Relaxed structures from a DFT study of Al vacancy in IrAl (Pm-3m)

They can include metastable forms and reference structures, such as a clean host or a free molecule. Learned potentials proposed many of the starting structures, and made any amorphous part.

A periodic cell (Al53Ir54), relaxed in r2SCAN:
107
Lattice="8.9808 8.9808 0 8.9808 0 8.9808 8.9808 -8.9808 0" pbc="T T T"
Ir 5.987 -2.993 0
Ir 8.985 -2.986 0.004
Ir 11.97 -2.986 0.004
Ir 5.994 0.005 0.004
Ir 8.983 0.002 0.001
Ir 11.973 0.002 0.002
Ir 14.961 0.005 0.004
Ir 5.994 2.99 0.004
Ir 8.983 2.992 0.001
Ir 11.973 2.992 0.001
Ir 14.961 2.99 0.004
Ir 5.987 5.988 0
Ir 8.985 5.981 0.004
Ir 11.97 5.981 0.004
Al 10.478 -4.555 1.497
Al 7.496 -4.502 1.496
Al 13.459 -4.502 1.497
Al 4.478 -1.484 1.496
Al 7.483 -1.498 1.496
Al 10.478 -1.5 1.496
Al 13.472 -1.497 1.496
Al 16.477 -1.484 1.497
Al 4.426 1.498 1.497
Al 7.481 1.497 1.496
Al 10.477 1.497 1.496
Al 13.475 1.497 1.496
Al 16.53 1.497 1.497
Al 7.483 4.492 1.496
Al 10.477 4.495 1.496
Al 13.472 4.492 1.496
Al 10.478 7.549 1.496
Ir 11.978 -5.983 2.997
Ir 5.987 -2.993 2.993
Ir 8.985 -2.986 2.989
Ir 11.97 -2.986 2.989
Ir 14.968 -2.993 2.993
Ir 5.994 0.005 2.989
Ir 8.982 0.002 2.991
Ir 11.973 0.002 2.991
Ir 14.961 0.005 2.989
Ir 17.958 -0.004 2.998
Ir 5.994 2.99 2.989
Ir 8.982 2.992 2.991
Ir 11.973 2.992 2.991
Ir 14.961 2.99 2.989
Ir 17.957 2.998 2.997
Ir 8.985 5.981 2.989
Ir 11.97 5.981 2.989
Ir 11.978 8.977 2.997
Al 19.458 1.498 4.426
Al 13.459 -7.483 4.478
Al 10.477 -4.502 4.478
Al 13.454 -4.507 4.473
Al 16.464 -4.489 4.491
Al 7.483 -1.497 4.491
Al 10.477 -1.497 4.491
Al 13.472 -1.497 4.491
Al 16.482 -1.479 4.473
Al 19.459 -1.484 4.478
Al 7.483 1.497 4.491
Al 10.478 1.497 4.493
Al 13.473 1.497 4.491
Al 16.477 1.497 4.478
Al 10.478 4.492 4.491
Al 13.472 4.492 4.491
Al 16.482 4.474 4.473
Al 13.454 7.502 4.473
Ir 14.968 -5.987 5.987
Ir 8.981 -2.993 5.987
Ir 11.974 -2.993 5.987
Ir 14.968 -2.993 5.987
Ir 17.962 -2.993 5.987
Ir 5.987 0.001 5.987
Ir 8.985 0.005 5.98
Ir 11.97 0.005 5.98
Ir 14.968 0.001 5.987
Ir 17.966 0.005 5.994
Ir 20.951 0.005 5.994
Ir 8.985 2.99 5.98
Ir 11.97 2.99 5.979
Ir 14.968 2.994 5.987
Ir 17.965 2.99 5.994
Ir 20.951 2.99 5.994
Ir 11.974 5.988 5.987
Ir 14.968 5.988 5.987
Al 16.477 -7.483 7.496
Al 13.472 -4.489 7.483
Al 16.482 -4.507 7.501
Al 19.459 -4.502 7.496
Al 10.478 -1.484 7.496
Al 13.454 -1.479 7.501
Al 16.464 -1.497 7.483
Al 19.458 -1.498 7.482
Al 22.453 -1.497 7.483
Al 10.478 1.497 7.548
Al 13.459 1.497 7.496
Al 16.463 1.497 7.482
Al 19.458 1.497 7.48
Al 22.453 1.497 7.482
Al 13.454 4.474 7.501
Al 16.464 4.492 7.483
Al 19.458 4.492 7.482
Al 16.482 7.502 7.501
Ir 17.959 -5.983 8.977
Ir 11.979 -0.003 8.977
Ir 11.979 2.998 8.976
Ir 17.958 8.978 8.976
